Relaxed structures: P-3m1 Ag2BaS2(0001) on P2/c YTaO4(010)

5 cells of Ag2BaS2(0001) on 3 of YTaO4(010), with [1-100] along [10-1]; the film is strained by +3.3% and −5.0% in the plane and +0.9% along its normal. The learned potential PET-MAD placed the film on the substrate, for up to three pairs of terminations. DFT then relaxed up to 6 Å on each side of the interface, with the rest of the substrate held and the rest of the film rigid, and the same atoms of each slab alone.

The interface (40 Ag, 20 Ba, 96 O, 40 S, 24 Ta and 24 Y atoms), relaxed in r2SCAN+rVV10:
244
Lattice="5.7097 5.2583 0 -9.615 5.2583 0 0 0 64" pbc="T T F"
O -3.381 2.405 7.038
O 1.727 2.405 7.038
O -5.933 5.491 7.04
O -0.825 5.491 7.04
O 4.283 5.491 7.04
O -2.779 7.664 7.038
Y -4.659 3.946 7.994
Y 0.45 3.946 7.994
Y -4.057 9.204 7.994
Ta -2.406 1.316 8.152
Ta -6.913 6.575 8.152
Ta -1.805 6.575 8.152
O -1.04 2.553 8.899
O -8.276 5.336 8.897
O -3.168 5.336 8.897
O 1.941 5.336 8.897
O -5.547 7.811 8.899
O -0.439 7.811 8.899
O -3.428 2.687 9.703
O 1.681 2.687 9.703
O -5.889 5.2 9.703
O -0.781 5.2 9.703
O 4.328 5.2 9.703
O -2.826 7.945 9.703
Ta -7.212 3.943 10.397
Ta -2.104 3.943 10.397
Ta 3.005 3.943 10.397
Y 0.15 1.316 10.751
Y -4.356 6.574 10.751
Y 0.752 6.574 10.751
O -0.931 3.128 11.585
O -8.385 4.76 11.583
O -3.277 4.76 11.583
O 1.831 4.76 11.583
O -5.438 8.386 11.585
O -0.33 8.386 11.585
O -3.585 2.107 12.488
O 1.523 2.107 12.488
O -5.729 5.78 12.488
O -0.621 5.78 12.488
O 4.488 5.78 12.488
O -2.984 7.366 12.488
Y -4.657 3.944 13.315
Y 0.451 3.944 13.315
Y -4.056 9.202 13.315
Ta -2.404 1.315 13.701
Ta -6.911 6.573 13.701
Ta -1.802 6.573 13.701
O -1.073 2.59 14.422
O -8.242 5.298 14.422
O -3.134 5.298 14.422
O 1.975 5.298 14.422
O -5.579 7.848 14.422
O -0.471 7.848 14.422
O -3.434 2.669 15.097
O 1.674 2.669 15.097
O -5.88 5.219 15.097
O -0.772 5.219 15.097
O 4.337 5.219 15.097
O -2.833 7.927 15.097
Ta -7.211 3.944 15.818
Ta -2.103 3.944 15.818
Ta 3.005 3.944 15.818
Y 0.15 1.315 16.204
Y -4.356 6.573 16.204
Y 0.752 6.573 16.204
O -0.921 3.151 17.031
O -8.393 4.736 17.031
O -3.285 4.736 17.031
O 1.823 4.736 17.031
O -5.428 8.409 17.031
O -0.32 8.409 17.031
O -3.585 2.107 17.919
O 1.523 2.107 17.919
O -5.729 5.78 17.919
O -0.621 5.78 17.919
O 4.488 5.78 17.919
O -2.984 7.366 17.919
Y -4.657 3.944 18.747
Y 0.451 3.944 18.747
Y -4.056 9.202 18.747
Ta -2.404 1.315 19.133
Ta -6.911 6.573 19.133
Ta -1.802 6.573 19.133
O -1.073 2.59 19.854
O -8.242 5.298 19.854
O -3.134 5.298 19.854
O 1.975 5.298 19.854
O -5.579 7.848 19.854
O -0.471 7.848 19.854
O -3.434 2.669 20.529
O 1.674 2.669 20.529
O -5.88 5.219 20.529
O -0.772 5.219 20.529
O 4.337 5.219 20.529
O -2.833 7.927 20.529
Ta -7.211 3.944 21.249
Ta -2.103 3.944 21.249
Ta 3.005 3.944 21.249
Y 0.15 1.315 21.636
Y -4.356 6.573 21.636
Y 0.752 6.573 21.636
O -0.921 3.151 22.463
O -8.393 4.736 22.463
O -3.285 4.736 22.463
O 1.823 4.736 22.463
O -5.428 8.409 22.463
O -0.32 8.409 22.463
O -3.573 2.126 23.359
O 1.535 2.13 23.372
O -5.739 5.76 23.368
O -0.628 5.761 23.387
O 4.481 5.762 23.369
O -2.973 7.385 23.378
Y -4.655 3.943 24.193
Y 0.454 3.942 24.2
Y -4.056 9.205 24.199
Ta -2.406 1.317 24.556
Ta -6.905 6.576 24.563
Ta -1.805 6.573 24.573
O -1.088 2.598 25.244
O -8.229 5.303 25.248
O -3.113 5.288 25.249
O 1.99 5.298 25.244
O -0.486 7.858 25.249
O -5.589 7.849 25.251
O -3.474 2.685 26.02
O -5.843 5.215 26.045
O 4.377 5.2 26.045
O 1.626 2.696 26.054
O -0.736 5.209 26.093
O -2.864 7.927 26.065
Ta -7.195 3.936 26.756
Ta -2.106 3.931 26.756
Ta 2.992 3.961 26.761
Y 0.156 1.297 27
Y -4.369 6.578 27.018
Y 0.768 6.599 27.024
O -1.184 2.811 27.89
O -3.148 4.949 27.881
O -8.214 4.977 27.891
O 2.046 5.038 27.897
O -5.674 8.117 27.9
O -0.486 8.176 27.896
Ag -3.997 4.951 30.138
Ag -1.292 1.869 30.152
Ag 2.957 2.954 30.178
Ag 0.177 6.005 30.244
Ag -2.453 9.243 30.17
S -3.698 2.476 30.66
S 4.79 4.704 30.73
S -6.304 5.719 30.708
S -2.168 6.756 30.675
S 0.575 3.572 30.753
Ba -1.794 4.276 32.649
Ba -4.458 7.461 32.637
Ba -0.273 8.51 32.645
Ba 0.962 1.14 32.652
Ba 2.458 5.334 32.671
S -1.429 1.821 34.515
S 2.784 2.867 34.524
S -4.144 4.974 34.511
S 0.058 6.02 34.499
S -2.634 9.18 34.521
Ag -3.828 2.484 35.406
Ag 0.379 3.535 35.406
Ag 4.586 4.587 35.406
Ag -6.532 5.639 35.406
Ag -2.325 6.691 35.406
Ag -1.357 1.829 37.162
Ag 2.85 2.881 37.162
Ag -4.061 4.984 37.162
Ag 0.146 6.036 37.162
Ag -2.558 9.191 37.162
S -3.708 2.518 38.056
S 0.499 3.569 38.056
S 4.706 4.621 38.056
S -6.412 5.673 38.056
S -2.205 6.724 38.056
Ba 0.862 1.105 39.919
Ba -1.842 4.26 39.919
Ba 2.365 5.312 39.919
Ba -4.546 7.415 39.919
Ba -0.339 8.467 39.919
S -1.479 1.795 41.782
S 2.728 2.847 41.782
S -4.183 4.95 41.782
S 0.024 6.002 41.782
S -2.68 9.157 41.782
Ag -3.828 2.484 42.676
Ag 0.379 3.535 42.676
Ag 4.586 4.587 42.676
Ag -6.532 5.639 42.676
Ag -2.325 6.691 42.676
Ag -1.357 1.829 44.432
Ag 2.85 2.881 44.432
Ag -4.061 4.984 44.432
Ag 0.146 6.036 44.432
Ag -2.558 9.191 44.432
S -3.708 2.518 45.325
S 0.499 3.569 45.325
S 4.706 4.621 45.325
S -6.412 5.673 45.325
S -2.205 6.724 45.325
Ba 0.862 1.105 47.188
Ba -1.842 4.26 47.188
Ba 2.365 5.312 47.188
Ba -4.546 7.415 47.188
Ba -0.339 8.467 47.188
S -1.479 1.795 49.051
S 2.728 2.847 49.051
S -4.183 4.95 49.051
S 0.024 6.002 49.051
S -2.68 9.157 49.051
Ag -3.828 2.484 49.946
Ag 0.379 3.535 49.946
Ag 4.586 4.587 49.946
Ag -6.532 5.639 49.946
Ag -2.325 6.691 49.946
Ag -1.357 1.829 51.701
Ag 2.85 2.881 51.701
Ag -4.061 4.984 51.701
Ag 0.146 6.036 51.701
Ag -2.558 9.191 51.701
S -3.736 2.507 52.611
S 0.471 3.558 52.611
S 4.678 4.61 52.611
S -6.44 5.662 52.611
S -2.233 6.713 52.611
Ba 0.8 1.086 54.468
Ba -1.904 4.241 54.468
Ba 2.303 5.293 54.468
Ba -4.608 7.396 54.468
Ba -0.402 8.447 54.468
S -1.526 1.78 56.421
S 2.681 2.832 56.421
S -4.23 4.935 56.421
S -0.023 5.987 56.421
S -2.727 9.142 56.421
Ag -3.912 2.45 56.912
Ag 0.295 3.502 56.912
Ag 4.502 4.554 56.912
Ag -6.616 5.605 56.912
Ag -2.409 6.657 56.912

The strained slab of P-3m1 Ag2BaS2(0001) alone (40 Ag, 20 Ba and 40 S atoms), relaxed in r2SCAN+rVV10:
100
Lattice="5.7097 5.2583 0 -9.615 5.2583 0 0 0 40.32" pbc="T T F"
Ag -1.255 1.879 6.798
Ag 2.955 2.93 6.801
Ag -3.957 5.035 6.802
Ag 0.248 6.083 6.8
Ag -2.454 9.242 6.803
S -3.639 2.55 7.3
S 0.569 3.603 7.299
S 4.776 4.655 7.3
S -6.341 5.707 7.302
S -2.135 6.758 7.302
Ba 0.947 1.146 9.25
Ba -1.758 4.299 9.249
Ba -0.255 8.506 9.249
Ba 2.451 5.353 9.251
Ba -4.46 7.455 9.253
S -1.431 1.823 11.108
S 2.776 2.876 11.107
S -4.136 4.978 11.108
S 0.071 6.029 11.107
S -2.632 9.185 11.108
Ag -3.823 2.497 12.016
Ag 0.384 3.549 12.016
Ag 4.59 4.601 12.016
Ag -6.527 5.652 12.016
Ag -2.32 6.704 12.016
Ag -1.352 1.842 13.771
Ag 2.855 2.894 13.771
Ag -4.056 4.997 13.771
Ag 0.15 6.049 13.771
Ag -2.554 9.204 13.771
S -3.704 2.531 14.665
S 0.503 3.583 14.665
S 4.71 4.634 14.665
S -6.408 5.686 14.665
S -2.201 6.738 14.665
Ba 0.867 1.119 16.528
Ba -1.837 4.274 16.528
Ba 2.369 5.325 16.528
Ba -4.541 7.429 16.528
Ba -0.335 8.48 16.528
S -1.474 1.809 18.391
S 2.733 2.86 18.391
S -4.178 4.964 18.391
S 0.029 6.015 18.391
S -2.676 9.17 18.391
Ag -3.823 2.497 19.285
Ag 0.384 3.549 19.285
Ag 4.59 4.601 19.285
Ag -6.527 5.652 19.285
Ag -2.32 6.704 19.285
Ag -1.352 1.842 21.041
Ag 2.855 2.894 21.041
Ag -4.056 4.997 21.041
Ag 0.15 6.049 21.041
Ag -2.554 9.204 21.041
S -3.704 2.531 21.935
S 0.503 3.583 21.935
S 4.71 4.634 21.935
S -6.408 5.686 21.935
S -2.201 6.738 21.935
Ba 0.867 1.119 23.798
Ba -1.837 4.274 23.798
Ba 2.369 5.325 23.798
Ba -4.541 7.429 23.798
Ba -0.335 8.48 23.798
S -1.474 1.809 25.66
S 2.733 2.86 25.66
S -4.178 4.964 25.66
S 0.029 6.015 25.66
S -2.676 9.17 25.66
Ag -3.823 2.497 26.555
Ag 0.384 3.549 26.555
Ag 4.59 4.601 26.555
Ag -6.527 5.652 26.555
Ag -2.32 6.704 26.555
Ag -1.352 1.842 28.31
Ag 2.855 2.894 28.31
Ag -4.056 4.997 28.31
Ag 0.15 6.049 28.31
Ag -2.554 9.204 28.31
S -3.731 2.52 29.221
S 0.476 3.572 29.221
S 4.683 4.623 29.221
S -6.435 5.675 29.221
S -2.228 6.727 29.221
Ba 0.804 1.099 31.078
Ba -1.9 4.254 31.078
Ba 2.307 5.306 31.078
Ba -4.604 7.409 31.078
Ba -0.397 8.461 31.078
S -1.522 1.794 33.031
S 2.685 2.845 33.031
S -4.226 4.949 33.031
S -0.019 6 33.031
S -2.723 9.155 33.031
Ag -3.907 2.464 33.522
Ag 0.299 3.515 33.522
Ag 4.506 4.567 33.522
Ag -6.611 5.619 33.522
Ag -2.405 6.67 33.522
